Relaxed surfaces of Cd8TeS15 (R3)

Miller indices refer to the conventional cell with roughly a = 9.0 Å, c = 22.0 Å. A slab's termination, or an adsorbate's site, needn't be the most stable one. Unless it was free, the lattice is the bulk crystal's, which may come from another functional.

A (01-12) slab (16 Cd, 30 S and 2 Te atoms), relaxed in r2SCAN+rVV10 with the first 24 atoms held:
48
Lattice="8.998 0 0 0 9.0315 0 0 0 25.2164" pbc="T T F"
S 5.555 4.516 10.266
S 0.83 0 10.426
S 4.547 0.854 10.372
S 0.02 5.373 10.377
Cd 2.217 2.149 10.952
Cd 6.783 2.27 10.997
Cd 6.774 6.772 10.983
Cd 2.224 6.889 10.962
S 8.133 0 11.632
S 0.013 3.683 11.597
S 4.534 8.193 11.591
Te 3.605 4.516 11.652
S 2.299 1.388 13.582
S 5.955 2.255 13.589
S 6.817 5.917 13.564
S 1.443 6.773 13.608
Cd 4.553 0 14.177
Cd 0.052 4.516 14.179
Cd 0.054 9.022 14.187
Cd 4.6 4.509 14.303
S 7.674 2.261 14.769
S 2.279 3.091 14.784
S 3.159 6.786 14.792
S 6.797 7.616 14.773
S 2.151 1.268 7.116
S 5.821 2.126 7.123
S 6.673 5.825 7.089
S 1.303 6.654 7.126
Cd 4.362 0.011 7.919
Cd 4.549 4.342 7.885
Cd 8.845 4.527 7.929
Cd 0.037 8.856 7.917
S 7.555 2.153 8.304
S 2.182 3.007 8.293
S 3.046 6.696 8.295
S 6.691 7.539 8.3
S 4.446 0.768 16.818
S 8.982 5.29 16.802
S 0.923 8.953 16.843
S 5.318 4.426 16.89
Cd 6.793 2.116 17.232
Cd 2.13 2.278 17.229
Cd 2.309 6.613 17.222
Cd 6.576 6.763 17.229
S 8.939 3.574 18.007
S 3.571 4.4 18.048
S 4.387 8.093 18.03
Te 8.104 8.878 18.464

A (01-12) slab (16 Cd, 30 S and 2 Te atoms), relaxed in r2SCAN+rVV10 with the first 24 atoms held:
48
Lattice="8.998 0 0 0 9.0315 0 0 0 25.2803" pbc="T T F"
S 2.352 1.401 10.489
S 5.976 2.258 10.533
S 6.832 5.904 10.506
S 1.489 6.77 10.513
Cd 4.584 0 11.103
Cd 0.087 4.516 11.102
Cd 4.586 4.506 11.111
Cd 0.134 9.025 11.227
S 7.692 2.27 11.716
S 2.331 3.1 11.697
S 3.208 6.777 11.693
S 6.812 7.607 11.709
S 5.622 4.516 13.564
S 0.897 0 13.725
S 4.615 0.854 13.671
S 0.087 5.373 13.676
Cd 2.285 2.149 14.251
Cd 6.85 2.27 14.296
Cd 6.841 6.772 14.282
Cd 2.291 6.889 14.26
S 8.2 0 14.93
S 0.08 3.683 14.896
S 4.601 8.193 14.889
Te 3.672 4.516 14.951
S 1.241 0.121 7.011
S 5.456 4.64 7.179
S 0.262 5.444 7.227
S 4.66 0.98 7.266
Cd 2.481 2.243 8.026
Cd 6.722 2.548 8.042
Cd 6.972 6.582 7.987
Cd 2.32 6.98 8.041
Te 8.233 0.079 8.341
S 0.193 3.746 8.451
S 3.786 4.619 8.451
S 4.633 8.298 8.475
S 2.438 1.47 17.015
S 6.096 2.364 17.005
S 6.96 6.024 17.007
S 1.59 6.871 17.032
Cd 0.107 0.164 17.396
Cd 0.276 4.503 17.362
Cd 4.78 9.026 17.351
Cd 4.653 4.714 17.564
S 7.846 2.377 18.164
S 2.446 3.203 18.202
S 3.315 6.935 18.228
S 6.98 7.767 18.174

A (01-11) slab (40 Cd, 75 S and 5 Te atoms), relaxed in r2SCAN+rVV10 with the first 40 atoms held:
120
Lattice="9.0315 0 0 -4.5158 23.3486 0 0 0 26.6605" pbc="T T F"
S 4.516 8.783 11.664
S 2.258 15.759 11.74
S 5.369 3.232 11.931
Cd 2.374 5.628 11.863
Cd 6.665 5.632 11.852
S -0.833 7.929 11.871
S 5.904 14.928 11.948
Cd 0 17.253 11.908
Cd 4.506 17.253 11.917
S 3.1 19.583 11.865
S 0 2.234 12.103
S -2.254 18.737 12.101
Te 0 4.488 12.904
S 6.77 11.413 12.953
Cd 2.256 1.258 13.126
Cd 6.785 1.252 13.142
S 3.677 3.578 13.099
Cd 4.516 12.922 13.136
S -1.425 15.275 13.099
S 1.401 10.576 13.165
S -3.658 22.281 13.156
Cd -0.007 12.911 13.27
S 2.27 14.43 13.347
S 0 21.516 13.424
S 4.516 0.127 14.121
S 2.258 7.102 14.196
S 3.1 10.926 14.322
Cd -2.142 20.321 14.32
Cd 2.149 20.324 14.309
S 3.683 22.621 14.328
S 5.904 6.272 14.404
Cd 0 8.597 14.365
Cd 4.506 8.597 14.374
S 0.854 17.925 14.387
S 6.777 10.081 14.557
S 4.516 16.927 14.56
S 6.77 2.757 15.409
Te 4.516 19.181 15.361
S 7.607 6.619 15.556
S -0.839 18.271 15.555
S -0.019 19.47 7.105
S 1.764 5.261 7.797
Te 0.881 21.621 7.784
S 2.628 7.124 7.899
S 5.805 4.316 8.146
S 6.917 8.356 8.135
S 3.147 20.817 8.135
S 1.115 16.165 8.232
Cd 5.058 6.793 8.339
S 4.766 15.419 8.355
Cd 2.27 18.42 8.514
Cd -0.386 6.708 8.632
Cd -1.779 18.505 8.646
S 4.787 17.38 9.113
S 6.582 0.924 9.188
S 1.352 0.135 9.309
S 5.382 11.742 9.343
S 7.465 4.503 9.41
S -0.589 16.377 9.423
Cd -0.128 2.277 9.538
S 2.113 4.048 9.5
S 0.219 10.771 9.472
Cd 2.656 14.408 9.542
Cd 4.451 2.595 9.59
Cd -2.439 14.038 9.587
Te 0.133 13.045 10.24
Cd 6.906 9.811 10.372
S 2.992 0.561 10.547
S -2.319 20.148 10.548
S 3.766 12.196 10.591
Cd -0.032 21.625 10.631
Cd 4.314 21.649 10.569
S 0.877 7.554 10.722
Cd 2.256 9.933 10.788
S 1.326 19.24 10.84
S 2.151 23.144 10.937
S 4.528 6.802 11.005
S 5.37 13.589 15.591
Cd -2.281 15.925 15.559
Cd 2.268 15.962 15.641
S 1.38 1.862 15.656
Cd 4.592 4.295 15.696
S 2.301 5.704 15.738
Cd 0.013 4.222 15.766
S 0.011 12.828 15.954
S -0.031 14.851 16.454
S 3.143 2.203 16.726
Cd 2.267 11.588 16.725
S 3.659 13.962 16.737
Cd -0.08 23.155 16.684
S 0.808 9.327 16.828
S -2.289 21.804 16.795
S 6.644 1.285 16.895
S 1.433 20.947 17.014
Cd 6.72 11.745 17.078
Cd 0.059 0.011 17.225
S 4.425 8.306 17.235
Cd 6.853 7.607 17.794
Cd 2.194 7.113 17.919
Cd -0.024 18.926 17.938
S 2.39 17.427 18.021
S -0.806 9.797 18.075
S -2.979 16.998 18.088
Cd 4.631 19.259 18.165
S 5.351 4.73 18.274
Te 4.357 10.49 18.336
S 3.054 21.355 18.278
S -0.035 4.609 18.35
S -2.118 20.574 18.481
Cd 7.218 2.846 18.876
Cd 2.008 3.045 18.936
Cd 4.905 14.801 18.853
S -0.094 6.565 19.028
Cd -0.547 14.709 19.084
S 3.571 5.026 19.346
S -1.318 17.157 19.349
S 0.22 1.37 19.44
S -2.41 13.151 19.364
S 1.865 14.282 19.529
S 2.726 16.147 19.676

A (10-14) slab (24 Cd, 45 S and 3 Te atoms), relaxed in r2SCAN+rVV10 with the first 34 atoms held:
72
Lattice="9.0315 0 0 0 12.7488 0 0 0 28.8262" pbc="T T F"
S 0.833 0.534 11.731
Cd 0 3.115 11.706
Cd 4.525 3.124 11.704
S 8.178 5.683 11.689
S 0.839 6.902 11.709
Cd 0 9.488 11.704
Cd 4.523 9.614 11.657
S 8.174 12.062 11.717
S 4.516 0.563 12.609
Te 4.516 6.958 12.638
S 2.254 3.699 13.085
S 2.246 10.095 13.1
S 7.631 2.489 13.935
S 5.932 3.698 13.962
Cd 2.142 6.261 14.015
Cd 6.883 6.251 14.022
S 7.643 8.881 13.954
S 5.94 10.083 13.98
Cd 2.246 12.671 13.955
Cd 6.776 12.657 13.965
S 2.261 2.509 14.798
S 2.258 8.903 14.81
S 0 11.933 15.18
S 0 5.718 15.407
S 5.355 0.504 16.208
Cd 4.516 3.09 16.203
Cd 0.007 3.216 16.156
S 3.658 5.664 16.216
S 5.349 6.885 16.23
Cd 0.01 9.474 16.203
Cd 4.516 9.466 16.205
S 3.662 12.034 16.188
Te 0 0.56 17.137
S 0 6.914 17.108
S 5.304 0.663 7.327
S 3.675 5.718 7.279
S 5.31 7.035 7.296
S 3.675 12.088 7.354
Cd 4.608 3.298 7.846
Cd 4.62 9.663 7.83
S 6.983 3.773 8.622
S 6.979 10.205 8.621
S 1.267 3.679 9.425
S 1.256 10.075 9.418
Cd 2.309 6.1 9.541
Cd 6.612 6.335 9.465
Cd 6.594 12.718 9.504
S 2.943 2.442 9.582
S 2.941 8.849 9.571
Cd 2.314 12.481 9.596
S 6.813 2.536 10.307
S 6.806 8.937 10.286
S 4.518 5.523 10.741
S 4.51 12.097 10.938
S 6.758 3.751 17.634
S 6.748 10.033 17.615
S 3.007 2.453 18.318
S 3.015 8.757 18.347
Cd 2.39 6.123 18.409
Cd 6.556 6.346 18.44
Cd 2.448 12.416 18.434
S 1.364 3.728 18.501
S 1.361 10.019 18.501
Cd 6.503 12.708 18.454
S 6.916 2.524 19.324
S 6.868 8.825 19.322
S 4.497 5.564 20.004
S 4.506 12.062 20.014
Cd 4.581 2.866 20.31
Cd 4.563 9.305 20.384
S 4.356 0.675 21.597
Te 4.227 7.042 21.961
